Relaxed structures from a DFT study of Y in place of Ga at the 180° domain wall on (21-30) in wurtzite GaN

They can include metastable forms and reference structures, such as a clean host or a free molecule. Learned potentials proposed many of the starting structures, and made any amorphous part.

The defect with the wall at one place (Ga107N108Y), relaxed in r2SCAN+rVV10:
216
Lattice="10.3488 0 0 0 8.4054 0 -0.0001 2.9988 28.1843" pbc="T T T"
N 2.786 0.244 0.392
N 7.959 0.243 0.391
Ga 4.76 0.26 0.399
Ga 9.934 0.26 0.398
N 0.197 2.029 0.739
Ga 2.173 2.011 0.744
N 5.371 2.03 0.742
Ga 7.346 2.011 0.743
N 2.78 5.657 1.439
N 7.953 5.657 1.438
Ga 9.932 5.662 1.446
Ga 4.759 5.661 1.45
Ga 2.15 7.441 1.745
Ga 7.324 7.441 1.745
N 0.211 7.449 1.754
N 5.386 7.45 1.758
Ga 4.735 2.649 2.446
Ga 9.909 2.649 2.441
N 2.794 2.651 2.452
N 7.968 2.651 2.451
N 0.208 4.44 2.789
Ga 2.15 4.447 2.786
N 5.381 4.44 2.798
Ga 7.323 4.446 2.787
N 2.788 8.051 3.483
Ga 4.734 8.054 3.49
N 7.962 8.051 3.483
Ga 9.908 8.054 3.485
N 0.201 1.444 3.824
Ga 2.149 1.442 3.832
N 5.375 1.446 3.833
Ga 7.323 1.442 3.832
N 2.788 5.048 4.521
Ga 4.734 5.047 4.527
N 7.961 5.047 4.522
Ga 9.908 5.048 4.514
N 0.2 6.846 4.861
Ga 2.15 6.848 4.864
N 5.375 6.848 4.869
Ga 7.324 6.848 4.865
N 2.788 2.045 5.561
Ga 4.735 2.044 5.563
N 7.961 2.045 5.562
Ga 9.91 2.043 5.552
N 0.202 3.842 5.88
Ga 2.149 3.846 5.899
N 5.373 3.844 5.906
Ga 7.32 3.845 5.902
N 2.786 7.449 6.598
Ga 4.734 7.449 6.601
N 7.96 7.448 6.6
Ga 9.909 7.447 6.592
N 0.2 0.84 6.932
Ga 2.148 0.843 6.944
N 5.373 0.843 6.949
Ga 7.322 0.843 6.946
N 2.789 4.447 7.628
Ga 4.735 4.446 7.636
N 7.957 4.447 7.632
Ga 9.904 4.447 7.598
N 0.199 6.237 7.966
Ga 2.148 6.244 7.979
N 5.372 6.246 7.985
Ga 7.319 6.246 7.982
N 2.783 1.445 8.679
Ga 4.732 1.444 8.681
N 7.962 1.443 8.678
Ga 9.912 1.44 8.661
Ga 2.144 3.249 9.01
N 5.375 3.245 9.02
Ga 7.321 3.244 9.017
N 0.197 3.251 8.961
N 2.785 6.843 9.712
Ga 4.734 6.846 9.718
N 7.958 6.842 9.716
Ga 9.905 6.827 9.695
N 0.197 8.613 10.02
Ga 2.145 8.64 10.058
N 5.373 8.646 10.064
Ga 7.32 8.644 10.059
N 2.797 3.866 10.733
Ga 4.733 3.858 10.746
Ga 9.909 3.85 10.682
N 7.954 3.843 10.756
N 0.189 5.649 11.111
Ga 7.325 5.647 11.11
Ga 2.143 5.652 11.106
N 5.378 5.652 11.109
Ga 9.907 9.234 11.733
N 2.797 9.228 11.793
Ga 4.734 9.236 11.801
N 7.95 9.252 11.797
N 0.274 2.584 11.909
Ga 2.183 2.631 12.083
N 5.318 2.648 12.141
Ga 7.262 2.642 12.128
N 2.792 6.266 12.828
Ga 4.731 6.264 12.835
Ga 9.909 6.318 12.839
N 7.955 6.242 12.851
Ga 7.322 8.048 13.189
N 0.184 8.116 13.189
Ga 2.135 8.058 13.19
N 5.378 8.055 13.2
N 2.711 3.25 13.886
Ga 4.7 3.247 13.896
N 7.776 3.241 13.883
Y 9.973 3.243 13.885
N 5.325 5.058 14.238
Ga 7.265 5.055 14.246
Ga 2.184 5.108 14.257
N 0.276 5.281 14.281
N 2.796 8.618 14.936
Ga 4.726 8.637 14.947
N 7.959 8.64 14.934
Ga 9.905 8.606 14.99
Ga 7.271 2.011 15.248
Ga 2.205 2.001 15.302
N 5.292 2.035 15.274
N 0.255 1.892 15.438
N 7.948 5.645 15.955
N 2.796 5.673 15.984
Ga 4.759 5.69 15.969
Ga 9.931 5.702 16
Ga 2.156 7.434 16.321
Ga 7.346 7.425 16.306
N 5.378 7.455 16.315
N 0.182 7.444 16.376
N 7.394 2.625 17.091
N 2.28 2.656 17.133
Ga 5.415 2.658 17.115
Ga 0.303 2.63 17.187
Ga 8.016 4.392 17.445
Ga 2.868 4.427 17.467
N 4.843 4.44 17.453
N 9.997 4.409 17.454
N 7.426 8.048 18.146
Ga 0.267 8.072 18.195
N 2.247 8.064 18.16
Ga 5.446 8.059 18.162
Ga 2.887 9.841 18.483
N 4.821 9.846 18.483
Ga 8.044 9.838 18.458
N 9.981 9.847 18.531
Ga 0.287 5.047 19.161
N 7.412 5.044 19.159
N 2.23 5.056 19.171
Ga 5.471 5.05 19.161
N 4.82 6.841 19.513
Ga 8.052 6.841 19.502
N 9.993 6.835 19.527
Ga 2.876 6.851 19.509
N 7.411 10.449 20.201
Ga 0.29 10.455 20.243
N 2.237 10.454 20.215
Ga 5.468 10.455 20.213
N 4.824 3.849 20.546
Ga 8.052 3.841 20.547
Ga 2.876 3.847 20.552
N 9.999 3.85 20.556
N 2.237 7.448 21.245
Ga 5.465 7.447 21.245
N 7.411 7.444 21.237
Ga 0.29 7.444 21.255
Ga 2.875 9.248 21.592
N 4.824 9.247 21.588
Ga 8.048 9.245 21.584
N 9.996 9.241 21.605
Ga 0.288 4.448 22.285
N 2.236 4.449 22.281
Ga 5.462 4.445 22.278
N 7.41 4.446 22.276
Ga 2.876 6.247 22.627
N 4.824 6.245 22.624
Ga 8.049 6.245 22.623
N 9.996 6.244 22.632
Ga 0.286 9.847 23.332
N 2.236 9.85 23.324
Ga 5.461 9.848 23.322
N 7.41 9.848 23.318
Ga 2.877 3.245 23.659
N 4.823 3.245 23.66
Ga 8.05 3.243 23.655
N 9.997 3.244 23.664
Ga 0.288 6.848 24.358
N 2.235 6.845 24.357
Ga 5.462 6.848 24.354
N 7.409 6.844 24.354
Ga 2.877 8.642 24.699
N 4.823 8.644 24.703
Ga 8.05 8.641 24.695
N 9.996 8.643 24.709
Ga 0.287 3.845 25.398
Ga 5.461 3.844 25.396
N 7.403 3.85 25.386
N 2.229 3.851 25.388
Ga 2.876 5.642 25.742
N 4.817 5.64 25.734
Ga 8.05 5.641 25.74
N 9.991 5.639 25.736
N 2.225 9.246 26.43
N 7.399 9.246 26.427
Ga 0.287 9.255 26.443
Ga 5.461 9.255 26.441
Ga 2.853 11.035 26.735
N 4.832 11.04 26.746
Ga 8.026 11.035 26.734
N 10.005 11.039 26.746
Ga 0.264 6.279 27.442
N 2.24 6.261 27.445
Ga 5.438 6.279 27.442
N 7.413 6.26 27.444
Ga 2.852 8.031 27.787
N 4.826 8.047 27.794
Ga 8.024 8.03 27.785
N 9.999 8.046 27.792

The defect with the wall at one place (Ga107N108Y), relaxed in r2SCAN+rVV10:
216
Lattice="10.3488 0 0 0 8.4054 0 -0.0001 2.9988 28.1843" pbc="T T T"
N 2.785 0.244 0.391
N 7.958 0.244 0.392
Ga 4.759 0.26 0.399
Ga 9.933 0.26 0.398
N 0.196 2.029 0.739
Ga 2.172 2.012 0.743
N 5.37 2.03 0.741
Ga 7.345 2.012 0.743
N 2.78 5.658 1.438
N 7.952 5.658 1.439
Ga 9.932 5.662 1.446
Ga 4.758 5.662 1.45
Ga 2.149 7.442 1.745
Ga 7.323 7.442 1.745
N 0.211 7.45 1.754
N 5.385 7.451 1.758
Ga 4.734 2.649 2.445
Ga 9.909 2.65 2.441
N 2.794 2.651 2.451
N 7.968 2.651 2.451
N 0.208 4.441 2.789
Ga 2.15 4.447 2.786
N 5.381 4.441 2.798
Ga 7.323 4.447 2.787
N 2.788 8.052 3.482
Ga 4.734 8.055 3.49
N 7.962 8.052 3.483
Ga 9.909 8.055 3.486
N 0.202 1.446 3.824
Ga 2.149 1.443 3.831
N 5.376 1.447 3.832
Ga 7.323 1.443 3.832
N 2.789 5.049 4.52
Ga 4.735 5.048 4.527
N 7.962 5.048 4.522
Ga 9.908 5.05 4.514
N 0.201 6.847 4.861
Ga 2.151 6.849 4.864
N 5.375 6.849 4.869
Ga 7.325 6.849 4.866
N 2.789 2.046 5.56
Ga 4.736 2.045 5.562
N 7.962 2.046 5.561
Ga 9.911 2.044 5.552
N 0.203 3.844 5.881
Ga 2.15 3.847 5.9
N 5.375 3.845 5.906
Ga 7.321 3.847 5.903
N 2.788 7.45 6.598
Ga 4.736 7.45 6.601
N 7.962 7.449 6.6
Ga 9.911 7.449 6.593
N 0.202 0.842 6.932
Ga 2.15 0.845 6.944
N 5.375 0.845 6.948
Ga 7.324 0.845 6.946
N 2.791 4.448 7.629
Ga 4.737 4.447 7.636
N 7.959 4.448 7.633
Ga 9.906 4.449 7.6
N 0.201 6.238 7.967
Ga 2.15 6.245 7.979
N 5.374 6.247 7.985
Ga 7.321 6.247 7.983
N 2.786 1.447 8.678
Ga 4.735 1.446 8.68
N 7.964 1.445 8.678
Ga 9.914 1.443 8.661
N 5.378 3.247 9.021
Ga 7.324 3.247 9.02
N 0.199 3.254 8.964
Ga 2.146 3.251 9.011
N 2.788 6.844 9.712
Ga 4.737 6.846 9.718
N 7.961 6.844 9.717
Ga 9.908 6.83 9.697
N 0.201 8.616 10.02
Ga 2.148 8.642 10.056
N 5.377 8.647 10.062
Ga 7.323 8.647 10.059
N 2.8 3.867 10.734
Ga 4.737 3.86 10.746
Ga 9.912 3.854 10.685
N 7.956 3.846 10.759
N 0.192 5.653 11.113
Ga 2.146 5.654 11.106
N 5.381 5.654 11.111
Ga 7.328 5.651 11.111
Ga 9.91 9.236 11.731
N 2.801 9.229 11.79
Ga 4.738 9.236 11.797
N 7.955 9.256 11.795
N 0.277 2.587 11.912
Ga 2.189 2.632 12.087
N 5.323 2.646 12.141
Ga 7.269 2.645 12.136
N 2.795 6.267 12.83
Ga 4.736 6.261 12.84
Ga 9.914 6.316 12.846
N 7.958 6.249 12.853
N 0.19 8.12 13.189
Ga 2.141 8.062 13.188
N 5.384 8.057 13.195
Ga 7.329 8.058 13.191
N 2.711 3.239 13.891
Ga 4.708 3.245 13.89
N 7.782 3.239 13.89
Y 9.984 3.229 13.893
Ga 2.184 5.103 14.249
N 5.322 5.059 14.244
Ga 7.267 5.055 14.237
N 0.27 5.274 14.287
N 2.801 8.621 14.931
Ga 4.735 8.629 14.939
N 7.966 8.653 14.934
Ga 9.916 8.6 14.989
Ga 2.191 2.001 15.343
N 5.33 2.032 15.289
Ga 7.27 2.03 15.302
N 0.288 1.888 15.49
N 2.807 5.65 16.005
N 7.964 5.634 15.972
Ga 4.736 5.656 16.006
Ga 9.907 5.673 16.031
Ga 2.157 7.433 16.307
N 5.372 7.439 16.302
Ga 7.345 7.43 16.291
N 0.18 7.428 16.366
N 7.954 2.642 17.003
N 2.807 2.67 17.028
Ga 4.766 2.679 17.015
Ga 9.944 2.64 17.081
Ga 7.354 4.421 17.344
N 0.19 4.431 17.363
Ga 2.169 4.43 17.351
N 5.384 4.447 17.352
N 7.412 8.035 18.137
N 2.24 8.056 18.148
Ga 5.438 8.058 18.145
Ga 0.264 8.075 18.179
Ga 2.859 9.819 18.507
N 4.836 9.829 18.497
Ga 8.005 9.806 18.507
N 9.973 9.821 18.562
N 7.424 5.048 19.185
Ga 0.265 5.057 19.209
N 2.241 5.056 19.19
Ga 5.444 5.056 19.197
Ga 2.873 6.841 19.498
N 4.812 6.844 19.506
Ga 8.049 6.835 19.497
N 9.987 6.843 19.523
Ga 0.286 10.452 20.235
N 2.229 10.456 20.214
Ga 5.458 10.451 20.206
N 7.396 10.453 20.215
Ga 2.872 3.848 20.542
N 4.814 3.84 20.548
Ga 8.047 3.842 20.543
N 9.989 3.841 20.561
N 2.233 7.449 21.238
N 7.407 7.447 21.235
Ga 5.461 7.451 21.241
Ga 0.286 7.45 21.253
Ga 2.872 9.245 21.593
N 4.818 9.247 21.59
Ga 8.046 9.243 21.592
N 9.993 9.244 21.609
Ga 0.286 4.446 22.29
N 2.233 4.446 22.279
Ga 5.46 4.444 22.28
N 7.406 4.444 22.277
Ga 2.871 6.246 22.62
N 4.82 6.244 22.619
Ga 8.044 6.245 22.619
N 9.993 6.244 22.628
Ga 0.283 9.847 23.334
N 2.232 9.85 23.323
Ga 5.457 9.847 23.321
N 7.406 9.848 23.321
Ga 2.873 3.245 23.657
N 4.82 3.244 23.66
Ga 8.047 3.244 23.657
N 9.994 3.244 23.666
Ga 0.284 6.848 24.356
N 2.232 6.844 24.353
Ga 5.459 6.847 24.351
N 7.406 6.844 24.352
Ga 2.874 8.641 24.697
N 4.82 8.644 24.703
Ga 8.048 8.641 24.697
N 9.993 8.643 24.71
Ga 0.284 3.845 25.399
Ga 5.459 3.844 25.396
N 2.227 3.851 25.388
N 7.401 3.85 25.387
Ga 2.874 5.642 25.739
N 4.815 5.64 25.732
Ga 8.047 5.642 25.739
N 9.989 5.64 25.735
N 2.223 9.246 26.429
N 7.396 9.246 26.428
Ga 0.285 9.255 26.444
Ga 5.459 9.254 26.44
Ga 2.851 11.035 26.735
N 4.83 11.039 26.745
Ga 8.024 11.035 26.735
N 10.004 11.039 26.746
Ga 0.263 6.279 27.442
N 2.238 6.262 27.443
Ga 5.437 6.279 27.441
N 7.412 6.261 27.443
Ga 2.85 8.031 27.786
N 4.825 8.047 27.794
Ga 8.023 8.031 27.786
N 9.997 8.046 27.793
